Relaxed structures from a DFT study of gaseous EtPO3H2; name: ethylphosphonic acid

They can include metastable forms and fragments. An ion may have rearranged or come apart. Learned potentials proposed many of the starting structures.

The neutral form of the molecule with SMILES CCP(O)(O)=O (2 C, 7 H, 3 O and 1 P atoms, singlet), relaxed in ωB97X-D3(BJ):
13
pbc="F F F"
C 1.77 0.038 -0.045
C 0.493 -0.649 0.442
P -0.976 0.076 -0.275
O -2.151 -0.736 0.453
O -1.012 1.537 0.388
O -1.095 0.103 -1.74
H 2.66 -0.451 0.379
H 1.843 -0.006 -1.142
H 1.787 1.096 0.255
H 0.475 -1.715 0.164
H 0.389 -0.596 1.538
H -2.885 -0.894 -0.156
H -1.296 2.196 -0.26

The cation of the molecule with SMILES CCP(O)(O)=O (2 C, 7 H, 3 O and 1 P atoms, charge +1, doublet), relaxed in ωB97X-D3(BJ):
13
pbc="F F F"
C 1.804 0.046 -0.036
C 0.539 -0.676 0.452
P -0.93 0.045 -0.19
O -2.129 -0.802 0.31
O -0.939 1.55 0.199
O -1.054 0.079 -1.78
H 2.684 -0.478 0.36
H 1.874 0.041 -1.134
H 1.836 1.085 0.319
H 0.509 -1.734 0.139
H 0.437 -0.661 1.551
H -3.028 -0.653 -0.029
H -1.605 2.159 -0.163

The neutral form of the molecule with SMILES [CH2]P(=O)(O)O (1 C, 4 H, 3 O and 1 P atoms, doublet), relaxed in ωB97X-D3(BJ):
9
pbc="F F F"
C -0.345 1.412 -0.152
P 0.147 -0.239 0.199
O 0.853 -0.495 1.463
O 1.008 -0.631 -1.09
O -1.226 -1.047 0.069
H -1.287 1.79 0.223
H 0.349 2.098 -0.619
H 1.78 -1.152 -0.837
H -1.28 -1.735 0.743

The cation of the molecule with SMILES [CH2]P(=O)(O)O (1 C, 4 H, 3 O and 1 P atoms, charge +1, singlet), relaxed in ωB97X-D3(BJ):
9
pbc="F F F"
C -0.156 1.379 0.065
P -0.043 -0.329 0.039
O 0.604 0.527 1.151
O 0.875 -1.2 -0.845
O -1.283 -1.17 0.367
H -1.037 1.859 0.482
H 0.525 2.006 -0.501
H 1.798 -0.938 -0.992
H -1.284 -2.132 0.234

The anion of the molecule with SMILES [CH2]P(=O)(O)O (1 C, 4 H, 3 O and 1 P atoms, charge -1, singlet), relaxed in ωB97X-D3(BJ):
9
pbc="F F F"
C 1.364 0.146 0.205
P -0.268 -0.269 0.105
O -0.758 -1.517 0.76
O -0.905 -0.286 -1.428
O -1.072 1.079 0.613
H 1.68 1.026 -0.351
H 2.062 -0.686 0.206
H -1.61 -0.941 -1.398
H -0.493 1.449 1.289

The neutral form of the molecule with SMILES CCP([O])(=O)O (2 C, 6 H, 3 O and 1 P atoms, doublet), relaxed in ωB97X-D3(BJ):
12
pbc="F F F"
C -1.615 0.46 -0.046
C -0.442 -0.424 -0.477
P 1.069 0.059 0.338
O 1.009 0.029 1.856
O 1.475 1.506 0.118
O 2.11 -0.979 -0.265
H -1.776 0.39 1.031
H -1.422 1.505 -0.291
H -2.529 0.148 -0.553
H -0.618 -1.476 -0.236
H -0.264 -0.364 -1.554
H 3.004 -0.855 0.08

The cation of the molecule with SMILES CCP([O])(=O)O (2 C, 6 H, 3 O and 1 P atoms, charge +1, singlet), relaxed in ωB97X-D3(BJ):
12
pbc="F F F"
C -1.689 0.304 0.289
C -0.859 -0.414 -0.734
P 1.641 0.112 0.086
O 0.477 -0.819 -0.096
O 1.768 1.478 -0.336
O 2.716 -0.689 0.825
H -1.86 -0.316 1.17
H -1.24 1.257 0.579
H -2.659 0.522 -0.167
H -1.251 -1.383 -1.03
H -0.603 0.187 -1.605
H 3.559 -0.24 1.019

The anion of the molecule with SMILES CCP([O])(=O)O (2 C, 6 H, 3 O and 1 P atoms, charge -1, singlet), relaxed in ωB97X-D3(BJ):
12
pbc="F F F"
C 1.387 -0.492 0.105
C 0.134 -0.437 -0.765
P -1.338 0.234 0.095
O -2.453 0.295 -0.889
O -1.457 -0.427 1.436
O -0.824 1.787 0.412
H 1.69 0.516 0.404
H 1.184 -1.06 1.017
H 2.232 -0.957 -0.417
H -0.147 -1.441 -1.101
H 0.299 0.168 -1.663
H -0.706 1.814 1.366

The neutral form of the molecule with SMILES CC[P](=O)O (2 C, 6 H, 2 O and 1 P atoms, doublet), relaxed in ωB97X-D3(BJ):
11
pbc="F F F"
C -1.243 0.39 0.234
C -0.415 -0.695 -0.46
P 1.332 -0.625 0.06
O 1.557 -0.677 1.524
O 1.79 0.766 -0.642
H -2.291 0.311 -0.065
H -0.883 1.384 -0.036
H -1.183 0.285 1.318
H -0.768 -1.697 -0.201
H -0.439 -0.598 -1.548
H 2.545 1.157 -0.184

The cation of the molecule with SMILES CC[P](=O)O (2 C, 6 H, 2 O and 1 P atoms, charge +1, singlet), relaxed in ωB97X-D3(BJ):
11
pbc="F F F"
C -1.323 0.858 0.295
C -0.543 -0.399 -0.1
P 1.211 -0.127 -0.083
O 1.89 1.101 0.224
O 1.926 -1.435 -0.459
H -1.127 1.681 -0.391
H -2.386 0.618 0.254
H -1.079 1.177 1.308
H -0.763 -0.756 -1.115
H -0.706 -1.254 0.569
H 2.9 -1.463 -0.502

The anion of the molecule with SMILES CC[P](=O)O (2 C, 6 H, 2 O and 1 P atoms, charge -1, singlet), relaxed in ωB97X-D3(BJ):
11
pbc="F F F"
C -1.361 -0.464 -0.217
C -0.334 0.484 0.396
P 1.173 0.755 -0.702
O 2.141 1.527 0.196
O 1.73 -0.864 -0.629
H -1.683 -0.097 -1.199
H -2.257 -0.585 0.405
H -0.916 -1.451 -0.373
H -0.77 1.475 0.572
H 0.033 0.11 1.361
H 2.244 -0.891 0.19

The neutral form of the molecule with SMILES C[CH]P(=O)(O)O (2 C, 6 H, 3 O and 1 P atoms, doublet), relaxed in ωB97X-D3(BJ):
12
pbc="F F F"
C -1.836 -0.347 0.257
C -0.68 0.232 -0.473
P 0.958 0.146 0.166
O 1.07 -0.391 1.527
O 1.846 -0.685 -0.893
O 1.485 1.63 -0.094
H -2.603 0.417 0.433
H -1.529 -0.763 1.217
H -2.318 -1.136 -0.335
H -0.831 0.707 -1.437
H 2.037 -1.563 -0.543
H 2.402 1.754 0.176

The cation of the molecule with SMILES C[CH]P(=O)(O)O (2 C, 6 H, 3 O and 1 P atoms, charge +1, singlet), relaxed in ωB97X-D3(BJ):
12
pbc="F F F"
C -1.89 -0.335 -0.402
C -0.782 0.303 -0.773
P 0.709 0.137 0.129
O 0.474 -0.519 1.526
O 1.787 -0.75 -0.556
O 1.324 1.557 0.212
H -1.933 -0.971 0.476
H -0.071 -0.056 2.177
H -2.802 -0.243 -0.982
H -0.738 0.93 -1.658
H 1.665 -1.709 -0.597
H 2.258 1.657 0.449

The anion of the molecule with SMILES C[CH]P(=O)(O)O (2 C, 6 H, 3 O and 1 P atoms, charge -1, singlet), relaxed in ωB97X-D3(BJ):
12
pbc="F F F"
C 1.734 0.527 0.24
C 0.512 -0.299 0.576
P -0.947 -0.004 -0.207
O -1.299 1.394 -0.598
O -2.085 -0.733 0.735
O -1.24 -0.918 -1.566
H 2.395 0.661 1.11
H 2.364 0.115 -0.569
H 1.428 1.529 -0.078
H 0.677 -1.337 0.863
H -1.766 -0.582 1.632
H -1.772 -0.355 -2.137
